Relaxed structures from a DFT study of atomic H adsorbed on amorphous Al2O3 with 7.2 F per nm²

They can include metastable forms and reference structures, such as a clean host or a free molecule. Learned potentials proposed many of the starting structures, and made any amorphous part.

A slab (Al36F8H7O53, net moment 1 μB), relaxed in r2SCAN+rVV10 with the first 52 atoms held:
104
Lattice="10.3634 0 0 -0.0736 10.699 0 0 0 28" pbc="T T F"
H 0.559 4.656 5
H 9.607 0.713 5.199
H 5.632 10.403 5.731
O 0.467 5.129 5.829
O 9.748 10.666 5.761
H 9.216 6.821 6.071
O 5.081 10.394 6.52
H 5.85 3.325 6.611
H 1.074 0.032 6.696
O 8.667 6.339 6.703
O 9.895 2.857 6.856
O 7.309 9.059 6.923
O 7.394 1.112 7.008
O 5.21 2.731 7.013
O 2.407 3.369 7.13
Al 9.449 4.684 7.081
Al 1.776 5.05 7.104
O 2.843 6.349 7.106
Al 8.641 10.293 7.097
O 1.708 0.529 7.281
Al 1.059 2.227 7.485
Al 5.694 1.061 7.626
O 7.882 4.029 7.639
O 9.609 8.793 7.656
Al 8.473 2.212 7.85
Al 5.698 9.097 7.78
Al 8.071 7.673 7.858
O 3.776 9.044 8.201
Al 3.864 3.176 8.336
O 0.419 4.942 8.326
O 9.387 0.712 8.424
Al 3.141 7.388 8.432
O 4.031 1.361 8.509
O 6.329 7.542 8.528
Al 2.936 10.63 8.5
O 5.972 10.427 8.972
Al 6.879 4.149 9.114
O 0.801 2.328 9.245
O 5.134 4.168 9.174
Al 10.305 8.272 9.16
O 1.593 7.613 9.329
O 9.011 7.104 9.36
O 7.605 2.534 9.503
O 2.728 4.054 9.619
Al 0.226 0.58 9.739
O 4.096 6.629 9.674
Al 0.954 4.024 9.782
O 1.936 10.629 9.955
O 7.274 5.504 10.122
Al 5.875 6.843 10.183
O 9.971 9.604 10.252
Al 4.009 4.947 10.604
Al 8.878 5.939 10.679
Al 5.887 10.127 10.692
O 10.058 4.604 10.878
Al 8.121 1.853 11.047
Al 1.992 7.263 11.037
O 9.794 1.257 11.226
O 6.363 8.414 11.21
O 6.989 0.602 11.5
O 2.454 5.653 11.514
O 5.246 5.795 11.621
O 0.316 7.447 11.668
Al 2.608 10.439 11.695
O 4.455 10.582 11.672
Al 10.08 9.142 11.903
O 2.792 8.521 12
O 8.059 3.244 12.129
O 2.278 1.443 12.308
O 5.264 2.544 12.414
O 8.638 5.913 12.509
O 0.908 10.177 12.592
Al 0.447 1.191 12.732
Al 9.575 4.272 12.676
F 0.422 2.998 12.881
Al 7.076 8.53 12.939
Al 5.716 0.729 12.993
Al 3.578 2.442 12.956
O 8.862 8.519 12.972
Al 2.292 5.126 13.21
Al 6.699 3.169 13.289
Al 5.196 6.001 13.342
Al 10.021 6.962 13.363
O 0.579 5.41 13.456
Al 2.812 8.058 13.72
O 6.612 10.02 13.689
O 3.499 6.4 13.838
O 6.534 7.088 13.793
F 4.199 1.085 14.019
O 9.524 1.185 14.04
O 6.208 4.694 14.028
O 2.797 3.632 14.11
Al 7.725 5.677 14.131
O 6.834 1.686 14.177
F 1.109 7.84 14.177
O 8.728 4.102 14.371
Al 7.939 0.379 14.648
F 3.564 9.172 14.652
H 2.146 3.328 14.791
F 8.994 6.691 14.866
Al 9.457 2.652 15.12
F 0.671 2.985 15.614
F 8.293 9.945 15.779
F 8.44 1.928 16.245
